Relaxed surfaces of TaW3 (Fm-3m)

Miller indices refer to the conventional cell with roughly a = 6.4 Å. A slab's termination, or an adsorbate's site, needn't be the most stable one. Unless it was free, the lattice is the bulk crystal's, which may come from another functional.

A (110) slab with S added as an adsorbate (STa8W24), relaxed in RPBE with the first 16 atoms held:
33
Lattice="4.5601 6.4489 0 -4.5601 6.4489 0 0 0 21.7401" pbc="T T F"
Ta 0 0 6.187
Ta 0 6.449 6.187
W 0 3.224 6.332
W -2.28 4.812 6.273
W 2.28 4.812 6.273
W -2.28 8.086 6.273
W 2.28 8.086 6.273
W 0 9.673 6.332
W -2.28 6.449 8.445
W 2.28 6.449 8.445
W 0 1.604 8.475
Ta -2.28 3.224 8.498
Ta 2.28 3.224 8.498
W 0 4.845 8.475
W 0 8.053 8.475
W 0 11.294 8.475
Ta 0 6.469 10.719
Ta 0 12.878 10.719
W 0 3.224 10.794
W -2.268 4.825 10.775
W 2.269 4.825 10.775
W -2.291 8.073 10.775
W 2.292 8.073 10.775
W 0.001 9.673 10.815
W -2.28 6.449 12.9
W 2.28 6.449 12.9
W 0.001 1.514 13.004
W 0.001 4.935 13.004
W 0 8.046 12.955
W 0 11.301 12.955
Ta -2.257 3.224 13.108
Ta 2.258 3.224 13.108
S 0.001 3.224 14.723

A (110) slab with S added as an adsorbate (STa8W24), relaxed in RPBE with the first 16 atoms held:
33
Lattice="4.5601 6.4489 0 -4.5601 6.4489 0 0 0 21.7401" pbc="T T F"
Ta 0 0 6.187
Ta 0 6.449 6.187
W 0 3.224 6.332
W -2.28 4.812 6.273
W 2.28 4.812 6.273
W -2.28 8.086 6.273
W 2.28 8.086 6.273
W 0 9.673 6.332
W -2.28 6.449 8.445
W 2.28 6.449 8.445
W 0 1.604 8.475
Ta -2.28 3.224 8.498
Ta 2.28 3.224 8.498
W 0 4.845 8.475
W 0 8.053 8.475
W 0 11.294 8.475
W -2.279 4.806 10.734
W 2.28 4.853 10.74
W 0.007 3.222 10.804
Ta -4.547 6.457 10.751
Ta -0.012 6.457 10.75
W -2.279 8.073 10.772
W 2.281 8.072 10.782
W -0.006 9.671 10.804
W -0.009 4.862 12.948
W -2.279 6.352 12.929
W 2.281 6.469 12.894
W 0.011 11.311 12.948
W 0.027 1.592 13.029
Ta 2.281 3.327 13.049
W -0.025 8.041 13.029
Ta 2.281 9.654 13.045
S -2.286 7.974 14.716

A (110) slab with C added as an adsorbate (CTa8W24), relaxed in RPBE with the first 16 atoms held:
33
Lattice="4.5601 6.4489 0 -4.5601 6.4489 0 0 0 21.7401" pbc="T T F"
Ta 0 0 6.187
Ta 0 6.449 6.187
W 0 3.224 6.332
W -2.28 4.812 6.273
W 2.28 4.812 6.273
W -2.28 8.086 6.273
W 2.28 8.086 6.273
W 0 9.673 6.332
W -2.28 6.449 8.445
W 2.28 6.449 8.445
W 0 1.604 8.475
Ta -2.28 3.224 8.498
Ta 2.28 3.224 8.498
W 0 4.845 8.475
W 0 8.053 8.475
W 0 11.294 8.475
Ta 0 6.497 10.708
Ta 0 12.85 10.708
W 0 3.225 10.794
W -2.257 4.827 10.779
W 2.257 4.827 10.779
W -2.303 8.071 10.779
W 2.303 8.071 10.779
W 0 9.673 10.818
W -2.28 6.449 12.917
W 2.28 6.449 12.917
W 0 1.29 13.019
W 0 5.159 13.019
W 0 8.107 13.005
W 0 11.24 13.005
Ta -2.196 3.225 13.061
Ta 2.196 3.225 13.062
C 0 3.224 13.506

A (110) slab with C added as an adsorbate (CTa8W24), relaxed in RPBE with the first 16 atoms held:
33
Lattice="4.5601 6.4489 0 -4.5601 6.4489 0 0 0 21.7401" pbc="T T F"
Ta 0 0 6.187
Ta 0 6.449 6.187
W 0 3.224 6.332
W -2.28 4.812 6.273
W 2.28 4.812 6.273
W -2.28 8.086 6.273
W 2.28 8.086 6.273
W 0 9.673 6.332
W -2.28 6.449 8.445
W 2.28 6.449 8.445
W 0 1.604 8.475
Ta -2.28 3.224 8.498
Ta 2.28 3.224 8.498
W 0 4.845 8.475
W 0 8.053 8.475
W 0 11.294 8.475
W 0 3.284 10.739
W 0 9.614 10.739
Ta -0.001 0 10.777
W -2.3 4.832 10.779
W 2.299 4.832 10.779
Ta 0 6.449 10.754
W -2.3 8.066 10.779
W 2.299 8.066 10.779
W -2.363 6.449 12.931
W 2.361 6.449 12.931
W -0.001 1.937 12.976
W -0.001 4.938 12.998
W -0.001 7.96 12.998
W -0.001 10.961 12.976
Ta 2.279 3.225 13.054
Ta 2.279 9.673 13.054
C 4.559 6.449 13.39
